Relaxed crystal structures

Sr3FeO4Cl (P4/nmm), relaxed in r2SCAN:
{"group": "P4/nmm", "origin": 2, "cell": {"a": 3.856, "c": 19.742}, "sites": [["Sr", "2c", 0.25, 0.25, 0.0621], ["Sr", "2c", 0.75, 0.75, 0.1968], ["Sr", "2c", 0.75, 0.75, 0.3813], ["Fe", "2c", 0.25, 0.25, 0.2806], ["O", "2c", 0.75, 0.75, 0.0656], ["O", "2c", 0.25, 0.25, 0.1842], ["O", "4f", 0.75, 0.25, 0.2979], ["Cl", "2c", 0.25, 0.25, 0.4425]]}

Pb5Fe2O7Cl2 (I4/mmm), relaxed in r2SCAN:
{"group": "I4/mmm", "cell": {"a": 3.97, "c": 35.358}, "sites": [["Pb", "2b", 0, 0, 0.5], ["Pb", "4e", 0, 0, 0.394], ["Pb", "4e", 0, 0, 0.2838], ["Fe", "4e", 0, 0, 0.0533], ["O", "2a", 0, 0, 0], ["O", "8g", 0, 0.5, 0.0604], ["O", "4d", 0, 0.5, 0.25], ["Cl", "4e", 0, 0, 0.1382]]}

Li7Fe2O2Cl9 (Immm), relaxed in r2SCAN:
{"group": "Immm", "cell": {"a": 3.63, "b": 3.487, "c": 53.13}, "sites": [["Li", "2c", 0.5, 0.5, 0], ["Li", "4i", 0, 0, 0.0484], ["Li", "4i", 0, 0, 0.4017], ["Li", "4i", 0, 0, 0.1437], ["Fe", "4j", 0.5, 0, 0.2677], ["O", "4i", 0, 0, 0.2569], ["Cl", "2a", 0, 0, 0], ["Cl", "4i", 0, 0, 0.4513], ["Cl", "4i", 0, 0, 0.0972], ["Cl", "4i", 0, 0, 0.3533], ["Cl", "4i", 0, 0, 0.2016]]}

Ag7Fe2O2Cl9 (I4/mmm), relaxed in r2SCAN:
{"group": "I4/mmm", "cell": {"a": 3.819, "c": 56.981}, "sites": [["Ag", "2b", 0, 0, 0.5], ["Ag", "4e", 0, 0, 0.0504], ["Ag", "4e", 0, 0, 0.3988], ["Ag", "4e", 0, 0, 0.1514], ["Fe", "4e", 0, 0, 0.2384], ["O", "4d", 0, 0.5, 0.25], ["Cl", "2a", 0, 0, 0], ["Cl", "4e", 0, 0, 0.4499], ["Cl", "4e", 0, 0, 0.0999], ["Cl", "4e", 0, 0, 0.3502], ["Cl", "4e", 0, 0, 0.2005]]}

Tl7Fe2O2Cl8 (I4/mmm), relaxed in r2SCAN:
{"group": "I4/mmm", "cell": {"a": 3.829, "c": 65.138}, "sites": [["Tl", "2b", 0, 0, 0.5], ["Tl", "4e", 0, 0, 0.4409], ["Tl", "4e", 0, 0, 0.3819], ["Tl", "4e", 0, 0, 0.3228], ["Fe", "4e", 0, 0, 0.2408], ["O", "4d", 0, 0.5, 0.25], ["Cl", "4e", 0, 0, 0.0295], ["Cl", "4e", 0, 0, 0.0886], ["Cl", "4e", 0, 0, 0.1476], ["Cl", "4e", 0, 0, 0.2051]]}

Tl7Fe2O2Cl8 (I4/mmm), relaxed in PBEsol:
{"group": "I4/mmm", "cell": {"a": 3.765, "c": 63.999}, "sites": [["Tl", "2b", 0, 0, 0.5], ["Tl", "4e", 0, 0, 0.4411], ["Tl", "4e", 0, 0, 0.3821], ["Tl", "4e", 0, 0, 0.3231], ["Fe", "4e", 0, 0, 0.2405], ["O", "4d", 0, 0.5, 0.25], ["Cl", "4e", 0, 0, 0.0295], ["Cl", "4e", 0, 0, 0.0884], ["Cl", "4e", 0, 0, 0.1474], ["Cl", "4e", 0, 0, 0.2048]]}

Tl7Fe2O2Cl8 (Immm), relaxed in r2SCAN:
{"group": "Immm", "cell": {"a": 3.818, "b": 3.69, "c": 64.986}, "sites": [["Tl", "2c", 0.5, 0.5, 0], ["Tl", "4i", 0, 0, 0.4398], ["Tl", "4i", 0, 0, 0.3797], ["Tl", "4i", 0, 0, 0.3195], ["Fe", "4j", 0.5, 0, 0.2611], ["O", "4i", 0, 0, 0.256], ["Cl", "4i", 0, 0, 0.0301], ["Cl", "4i", 0, 0, 0.0902], ["Cl", "4i", 0, 0, 0.1504], ["Cl", "4i", 0, 0, 0.2098]]}

Tl7Fe2O2Cl8 (P4/mmm), relaxed in r2SCAN:
{"group": "P4/mmm", "cell": {"a": 3.944, "c": 31.031}, "sites": [["Tl", "1d", 0.5, 0.5, 0.5], ["Tl", "2h", 0.5, 0.5, 0.1361], ["Tl", "2h", 0.5, 0.5, 0.2574], ["Tl", "2h", 0.5, 0.5, 0.3787], ["Fe", "1a", 0, 0, 0], ["Fe", "1c", 0.5, 0.5, 0], ["O", "2f", 0, 0.5, 0], ["Cl", "2g", 0, 0, 0.0795], ["Cl", "2g", 0, 0, 0.1968], ["Cl", "2g", 0, 0, 0.318], ["Cl", "2g", 0, 0, 0.4393]]}
